Relaxed surfaces of La2CaTiO6 (P21/c)

Miller indices refer to the conventional cell with roughly a = 5.6 Å, b = 5.9 Å, c = 9.9 Å, beta = 124.6°. A slab's termination, or an adsorbate's site, needn't be the most stable one. Unless it was free, the lattice is the bulk crystal's, which may come from another functional.

A (010) slab (4 Ca, 8 La, 24 O and 4 Ti atoms), relaxed in r2SCAN:
40
Lattice="5.6772 0 0 -0.0329 8.1403 0 0 0 27.0407" pbc="T T F"
O 5.022 3.962 8.186
O 4.547 0.171 8.334
O 2.255 1.782 8.815
Ca 2.889 3.96 8.964
La 5.502 6.085 8.976
Ti 2.968 0.115 9.315
La 5.652 2.063 9.301
O 3.194 6.225 9.293
O 1.195 7.716 10.12
O 1.057 4.53 10.444
O 3.767 0.487 10.905
O 4.015 3.662 10.968
La 2.663 6.022 11.718
O 0.575 2.208 11.783
Ca 0.012 0.034 12.015
Ti 5.638 4.04 12.01
O 5.044 5.955 12.166
La 2.87 2.115 12.45
O 1.528 4.478 13.147
O 1.742 7.642 13.368
O 4.597 3.572 13.673
O 4.383 0.408 13.893
La 0.015 6.185 14.591
O 2.221 1.885 14.875
Ca 2.834 4.104 15.025
Ti 2.783 8.11 15.031
La 5.518 1.952 15.323
O 3.397 6.278 15.257
O 0.912 4.558 16.136
O 1.16 7.732 16.073
O 3.912 0.46 16.597
O 4.05 3.646 16.921
O 0.371 2.155 17.747
Ti 0.113 4.185 17.725
La 2.797 6.134 17.739
La 2.68 2.015 18.065
Ca 0.034 8.03 18.077
O 5.077 5.853 18.225
O 1.692 4.242 18.707
O 2.167 8.032 18.855

A (111) slab (8 Ca, 16 La, 48 O and 8 Ti atoms), relaxed in r2SCAN:
80
Lattice="8.1703 0 0 -0.3035 11.5132 0 0 0 27.0519" pbc="T T F"
O 3.984 6.295 8.244
O 4.311 0.529 8.273
O 8.033 4.491 8.367
O 0.056 10.331 8.37
O 6.377 8.281 8.66
Ca 4.232 2.659 9.012
Ca 4.156 8.432 9.016
La 1.971 5.707 9.123
La 6.15 5.884 9.076
Ti -0.118 8.789 9.345
La 2.155 11.252 9.344
La 6.114 11.478 9.285
O 6.472 2.335 9.355
Ti 0.091 2.994 9.442
O 2.076 3.345 9.415
O 1.916 8.69 9.568
O 0.629 1.172 10.039
O -0.059 6.889 10.086
O 4.358 10.334 10.449
O 4.824 4.534 10.576
O 7.544 9.662 10.863
O 4.466 7.348 11.028
O 3.941 1.572 11.053
O 8.057 3.727 11.096
O 2.339 5.574 11.469
La 2.188 2.986 11.921
O 2.17 10.86 11.944
Ca 0.304 0.015 12.016
La 5.967 2.883 11.974
O 6.23 0.481 12.086
Ti 4.223 5.701 12.064
Ca 0.142 5.77 12.073
La 2.37 8.48 12.071
Ti 4.035 11.396 12.082
La 6.215 8.416 12.339
O 6.097 5.886 12.682
O 3.954 4.045 13.101
O 4.456 9.773 13.128
O 0.386 7.718 13.249
O 0.865 1.696 13.483
O 3.573 6.858 13.569
O 4.052 0.837 13.803
O 7.848 10.295 13.924
O 0.484 4.51 13.951
O 6.511 2.669 14.37
La 6.393 0.139 14.713
La 2.067 0.075 14.981
Ca 4.296 2.785 14.979
Ti 0.215 2.853 14.987
O 6.378 8.073 14.966
Ca 4.134 8.54 15.036
Ti 0.099 8.672 14.97
La 2.25 5.569 15.131
La 6.641 5.672 15.078
O 1.965 9.208 15.108
O 2.099 2.981 15.583
O -0.029 1.207 16.024
O 4.551 4.828 15.956
O 0.497 6.983 15.999
O 4.761 10.406 16.188
O 7.784 4.021 16.475
O -0.224 9.733 16.603
O 4.497 1.666 16.966
O 3.809 7.383 17.013
O 2.218 11.378 17.484
O 2.362 5.209 17.637
Ti 4.346 5.561 17.61
O 6.136 6.22 17.697
La 1.979 8.816 17.708
Ti 4.252 11.279 17.706
La 6.19 8.59 17.767
La 2.467 2.848 17.929
Ca 0.282 0.123 18.036
La 6.458 2.671 17.976
Ca 0.205 5.896 18.04
O 6.231 0.273 18.392
O 4.575 4.064 18.685
O 4.078 9.737 18.682
O 0.454 2.26 18.808
O 0.126 8.026 18.779

A (11-3) slab (8 Ca, 16 La, 48 O and 8 Ti atoms), relaxed in r2SCAN:
80
Lattice="8.1703 0 0 0.2578 11.5467 0 0 0 26.7762" pbc="T T F"
O 8.148 3.486 8.057
O 3.709 7.295 8.12
O 0.36 9.314 8.135
O 3.944 1.806 8.337
O 5.987 0.142 8.661
Ca 0.157 5.6 8.876
La 6.217 2.699 8.961
Ca 0.256 11.404 8.973
La 1.943 2.755 9.085
Ti 4.176 5.981 9.224
O 6.152 6.332 9.163
La 6.605 8.691 9.189
La 2.312 8.82 9.225
Ti 4.235 0.185 9.266
O 2.422 5.086 9.289
O 2.228 0 9.501
O 4.554 9.805 9.754
O 4.889 4.214 10.159
O 7.868 1.72 10.404
O 0.644 7.471 10.372
O 3.899 6.814 10.813
O 7.872 10.141 10.797
O 4.521 0.902 10.926
O 8.088 4.529 10.947
O 2.041 2.815 11.442
La 2.017 5.582 11.779
La 6.14 5.649 11.77
Ca 4.263 2.916 11.948
O 6.54 8.034 11.908
Ti 0.279 8.629 11.938
Ca 4.36 8.76 11.86
O 2.148 9.329 11.876
Ti 0.14 2.86 12
La 2.314 0.152 12.055
La 6.48 0.138 12.188
O 6.459 2.863 12.557
O 0.407 1.139 12.974
O 0.845 7.17 13.099
O 3.867 4.768 13.198
O 4.878 10.502 13.239
O 8.056 9.731 13.537
O 0.639 3.918 13.578
O 3.661 1.517 13.677
O 4.099 7.548 13.802
O 6.217 5.824 14.22
La 6.197 8.548 14.588
La 2.193 8.535 14.721
Ti 4.227 0.058 14.838
Ca 0.244 5.771 14.828
Ti 4.366 5.827 14.776
O 6.137 0.653 14.868
O 2.616 10.904 14.901
Ca 0.404 11.473 14.916
La 6.536 3.037 15.006
La 2.489 3.105 14.998
O 2.465 5.872 15.334
O 4.589 4.158 15.829
O 8.156 7.784 15.85
O 0.607 1.873 15.963
O 5.062 10.093 15.979
O 3.863 1.216 16.404
O 4.808 6.966 16.372
O 7.787 4.473 16.617
O 8.381 10.429 17.022
O 2.278 8.687 17.275
O 2.084 3.6 17.487
Ti 0.272 8.502 17.51
O 6.524 2.355 17.613
Ti 0.33 2.706 17.552
La 2.452 11.413 17.551
La 6.329 11.542 17.587
La 2.563 5.931 17.692
La 6.459 5.988 17.815
Ca 4.508 8.829 17.804
Ca 4.349 3.087 17.9
O 6.689 8.545 18.115
O 0.562 6.881 18.439
O 4.404 10.919 18.642
O 0.797 1.392 18.656
O 4.529 5.201 18.719

A (10-1) slab (4 Ca, 8 La, 24 O and 4 Ti atoms), relaxed in r2SCAN:
40
Lattice="5.8757 0 0 0 8.1403 0 0 0 26.6488" pbc="T T F"
O 0.645 3.932 8.106
O 1.147 0.176 8.363
O 2.785 6.256 8.755
Ca 2.808 4.03 8.89
La 5.719 2.001 9.03
La 0.256 6.005 9.045
O 3.268 1.826 9.309
Ti 2.772 8.059 9.261
O 4.645 7.69 10.034
O 4.716 4.459 10.376
O 1.65 4.544 10.846
O 2.035 7.881 10.919
O 0.314 2.187 11.272
La 3.305 6.02 11.76
Ca 0.012 0.001 11.911
Ti 0.039 4.084 11.905
La 2.699 2.047 11.977
O 5.681 5.93 12.517
O 4.301 3.541 12.943
O 4.107 0.527 13.217
O 1.169 3.6 13.432
O 1.363 0.587 13.706
O 2.743 6.338 14.132
Ti 2.976 0.044 14.744
La 5.637 2.08 14.672
Ca 2.95 4.127 14.738
La 0.367 6.248 14.888
O 3.252 1.94 15.377
O 4.973 4.387 15.73
O 4.588 7.724 15.803
O 1.778 7.808 16.272
O 1.707 4.578 16.615
O 0.33 2.301 17.34
Ti 5.71 4.209 17.388
La 2.781 2.127 17.618
La 3.194 6.263 17.604
Ca 5.745 0.097 17.759
O 5.723 6.012 17.894
O 4.085 3.952 18.286
O 3.583 0.196 18.543
